Relaxed structures: amorphous Ta68Hf32 oxide

A learned potential made each cell by melting and quenching, and DFT then relaxed it at 0 K.

A cell of the glass, with its volume free (Hf10O70Ta20), relaxed in r2SCAN+rVV10:
100
Lattice="11.2888 0 0 0 11.2888 0 0 0 11.2888" pbc="T T T"
O 10.824 0.566 0.017
Ta 1.805 4.491 0.009
Ta 8.137 7.152 0.003
O 6.629 5.538 0.118
O 1.436 9.685 0.228
O 0.75 6.267 0.428
O 7.178 8.472 0.839
O 4.977 2.539 0.876
Ta 5.254 4.379 0.925
O 3.523 5.073 0.85
Hf 9.533 1.928 1.218
Hf 2.011 7.727 1.226
Ta 10.509 5.22 1.434
Hf 0.265 10.759 1.549
O 9.236 6.781 1.626
O 9.796 9.81 1.809
O 1.085 4.231 1.895
Hf 7.715 10.23 1.899
O 9.465 3.777 1.979
O 8.296 0.869 2.149
O 3.292 8.918 2.201
O 11.048 1.314 2.443
O 0.687 8.761 2.413
O 1.912 0.056 2.649
O 5.794 4.428 2.727
O 2.436 6.443 2.709
Hf 10.052 8.089 2.987
O 6.079 10.673 3.001
O 11.045 6.087 3.109
O 8.182 8.75 3.386
Ta 1.762 4.981 3.62
Ta 2.317 9.634 3.634
O 3.275 3.893 3.761
Ta 0.772 1.444 4.136
O 5.09 1.835 4.081
O 0.593 3.385 4.426
Ta 5.138 3.763 4.442
O 0.609 10.547 4.434
Ta 5.318 0.04 4.54
O 3.795 10.282 4.553
O 1.867 8.161 4.73
O 10.328 8.355 4.959
O 8.968 10.655 4.994
O 7.104 7.076 5.084
O 2.36 1.28 5.219
O 4.844 5.539 5.174
O 10.73 1.196 5.321
O 6.875 3.39 5.276
O 1.481 5.62 5.411
Hf 8.027 8.897 5.447
O 6.477 10.268 5.668
Ta 10.586 10.485 5.888
Ta 0.647 7.536 6.087
O 4.398 3.236 6.287
Ta 5.762 6.73 6.284
O 9.532 3.612 6.385
Hf 0.144 4.342 6.445
O 4.551 8.193 6.351
O 10.642 6.241 6.506
O 4.527 0.324 6.636
Ta 3.156 2.021 6.797
Ta 7.802 3.422 6.923
O 0.521 9.209 6.886
O 1.668 3.159 7.067
O 9.237 9.262 7.101
O 6.651 5.137 7.23
O 6.865 8.306 7.283
Hf 5.254 9.833 7.343
O 10.894 0.205 7.472
O 1.902 7.153 7.616
O 7.731 1.795 7.805
O 4.823 6.414 8.401
O 10.985 4.74 8.492
O 3.399 1.769 8.688
Hf 8.199 8.973 8.736
O 3.735 9.229 8.717
O 6.714 10.399 8.728
O 8.104 4.204 8.879
Ta 3.137 7.055 8.933
O 10.771 2.281 9.084
Ta 10.926 0.475 9.287
Hf 6.369 5.29 9.271
O 9.202 10.882 9.306
O 1.463 11.039 9.288
O 7.286 7.091 9.485
Ta 7.571 0.744 9.733
O 5.886 1.531 9.69
Ta 9.883 3.946 9.675
O 2.441 5.499 9.748
O 5.026 3.973 10.083
Ta 2.761 10.085 10.192
O 9.282 8.287 10.349
Ta 4.214 2.037 10.368
O 8.656 2.202 10.609
O 2.968 7.994 10.654
O 3.811 0.14 10.893
O 9.378 5.403 10.94
O 2.47 2.798 10.956
O 11.19 3.8 11.185
O 7.374 11.068 11.283

A cell of the glass, with its volume free (Hf10O70Ta20), relaxed in r2SCAN+rVV10:
100
Lattice="10.9545 0 0 0 10.9545 0 0 0 10.9545" pbc="T T T"
O 8.79 2.319 0.012
O 10.617 8.712 0.139
O 5.463 8.346 0.324
Hf 8.595 4.408 0.45
Ta 1.429 4.03 0.564
O 10.588 4.028 0.798
O 6.598 5.777 0.785
O 1.373 5.97 0.885
O 4.843 3.041 1.008
O 1.8 2.129 1.101
O 4.162 5.885 1.321
Hf 10.559 6.93 1.291
Ta 4.669 1.227 1.416
O 4.087 10.099 1.357
O 8.469 10.857 1.434
Ta 10.34 10.075 1.625
Ta 5.577 7.096 1.694
O 8.992 5.864 2.024
O 1.869 8.13 2.017
O 7.789 3.648 2.141
O 6.291 1.017 2.336
O 9.93 8.437 2.443
O 1.003 10.638 2.441
O 2.173 4.151 2.508
Hf 2.49 6.306 2.621
Hf 2.717 9.698 2.811
O 3.413 0.978 2.858
O 4.252 7.667 3.128
Ta 1.81 2.325 3.2
O 0.089 2.192 3.327
O 0.456 6.261 3.306
O 6.72 6.636 3.29
Ta 7.609 0.149 3.37
Ta 7.944 4.938 3.446
O 6.952 9.215 3.404
O 9.554 10.572 3.612
O 8.14 1.649 4.303
O 6.641 4.072 4.542
O 9.517 4.603 4.456
O 2.686 6.171 4.675
O 2.724 9.086 4.687
O 6.072 0.492 4.835
Ta 6.965 7.945 4.841
Ta 10.408 6.26 4.931
O 8.576 6.855 4.871
O 2.335 2.106 5.025
O 10.873 8.221 5.151
Ta 3.719 7.589 5.255
Ta 10.215 9.914 5.335
O 5.323 8.973 5.429
O 0.627 0.187 5.618
Hf 6.807 2.427 5.62
O 5.482 6.5 5.594
O 8.214 9.428 5.589
Ta 5.168 10.702 6.329
O 3.316 10.939 6.432
Ta 1.84 1.235 6.723
O 10.718 5.902 6.737
O 8.384 2.482 6.82
O 5.368 1.617 6.961
O 7.075 7.685 6.992
O 3.408 7.722 7.095
O 1.462 3.042 7.222
O 6.347 4.025 7.165
O 9.936 10.027 7.254
Ta 6.221 5.941 7.368
O 6.527 10.394 7.622
O 3.07 5.249 7.673
Hf 8.149 9.244 7.725
O 8.088 5.547 7.882
Ta 7.935 3.485 8.348
O 1.142 8.313 8.312
O 0.846 0.423 8.387
O 3.071 1.63 8.36
Ta 2.373 6.941 8.54
Ta 2.736 3.632 8.581
Ta 9.98 6.011 8.64
O 9.467 7.868 8.564
O 4.487 10.184 8.887
Hf 5.126 1.275 9.035
O 7.197 1.72 9
O 9.605 4.056 9.03
O 5.388 6.043 8.98
O 0.873 5.805 9.114
O 4.649 3.266 9.17
Hf 10.892 9.663 9.216
O 8.716 10.289 9.491
O 1.276 3.016 9.785
O 7.036 4.075 10.03
O 3.298 7.651 9.989
Hf 1.648 1.025 10.242
O 3 4.659 10.322
O 2.03 9.924 10.305
O 9.527 6.159 10.543
Ta 3.877 9.435 10.458
Ta 7.999 0.744 10.587
O 3.711 0.94 10.642
Hf 5.11 4.659 10.693
O 10.799 0.219 10.891
O 6.091 0.547 10.85

A cell of the glass, with its volume free (Hf10O70Ta20), relaxed in r2SCAN+rVV10:
100
Lattice="11.0603 0 0 0 11.0603 0 0 0 11.0603" pbc="T T T"
Ta 3.722 0.386 0.121
O 7.695 5.738 0.307
O 3.382 9.629 0.336
O 7.066 2.17 0.448
O 0.099 9.519 0.527
O 1.95 1.12 0.694
O 10.637 2.269 0.794
O 1.732 4.159 0.907
Ta 0.14 0.336 1.048
O 10.8 7.038 1.043
O 5.79 7.894 1.187
O 4.605 1.338 1.52
O 9.701 4.867 1.589
Hf 3.794 7.937 1.576
O 1.75 7.978 1.754
Ta 6.346 1.832 2.137
O 9.177 8.79 2.134
O 9.702 0.296 2.166
O 7.16 0.168 2.399
O 3.553 6.045 2.369
Ta 11.056 8.491 2.527
Ta 2.362 4.644 2.562
O 1.013 10.427 2.574
O 6.89 3.546 2.749
O 3.934 9.163 3.127
O 3.197 3.147 3.19
Ta 8.512 10.146 3.307
Ta 9.852 4.976 3.366
O 0.83 4.907 3.707
O 10.531 6.886 3.68
O 8.18 5.659 3.98
O 2.77 0.43 4.115
O 5.757 1.912 4.229
O 9.58 3.276 4.2
O 1.313 8.547 4.224
O 7.624 8.605 4.215
O 10.277 9.73 4.166
O 5.85 10.362 4.543
Ta 1.044 10.578 4.526
O 5.758 6.159 4.596
Hf 6.616 3.945 4.693
Ta 4.061 9.993 4.779
O 8.289 0.365 4.854
O 0.052 1.056 4.932
Hf 3.663 2.301 4.975
Hf 0.98 6.756 5.143
O 2.802 5.984 5.243
Ta 7.516 7.071 5.248
O 4.746 3.997 5.378
Ta 9.509 1.918 5.644
O 4.038 8.336 5.783
Ta 6.465 0.695 5.856
O 7.568 2.429 5.908
O 4.453 0.675 5.984
Ta 4.499 6.302 6.047
O 2.193 2.936 6.128
O 9.14 7.271 6.132
O 2.178 10.132 6.098
O 7.483 4.99 6.299
O 0.202 5.57 6.675
O 6.329 7.175 6.827
O 0.894 7.951 6.804
O 10.293 3.035 6.895
O 6.797 10.076 6.871
O 9.597 0.521 7.103
Hf 1.02 3.847 7.343
Ta 2.566 8.821 7.55
O 4.902 5.182 7.573
O 6.134 1.169 7.775
O 3.347 7.092 7.8
Hf 10.244 7.179 7.801
Ta 6.934 5.42 8.061
O 4.086 9.868 8.131
O 9.839 9.057 8.372
Ta 5.889 10.21 8.546
O 8.566 6.223 8.699
O 2.266 4.592 8.807
Ta 9.448 10.808 8.759
O 6.843 3.77 8.867
O 0.788 2.639 9.085
O 1.642 9.103 9.118
O 8.782 1.977 9.159
Hf 3.883 5.747 9.388
O 7.709 10.861 9.4
O 6.311 8.678 9.476
Hf 6.822 1.897 9.56
O 5.866 6.259 9.609
O 0 6.784 9.642
O 3.304 1.486 9.687
O 10.625 0.438 10.113
Ta 10.256 2.639 10.09
O 9.98 4.456 10.064
O 5.436 0.288 10.167
Hf 2.472 3.156 10.33
O 4.15 4.127 10.509
O 3.054 7.031 10.725
O 8.691 7.923 10.738
Ta 6.876 7.409 10.834
Hf 1.208 7.983 10.772
Ta 9.529 6.131 10.985
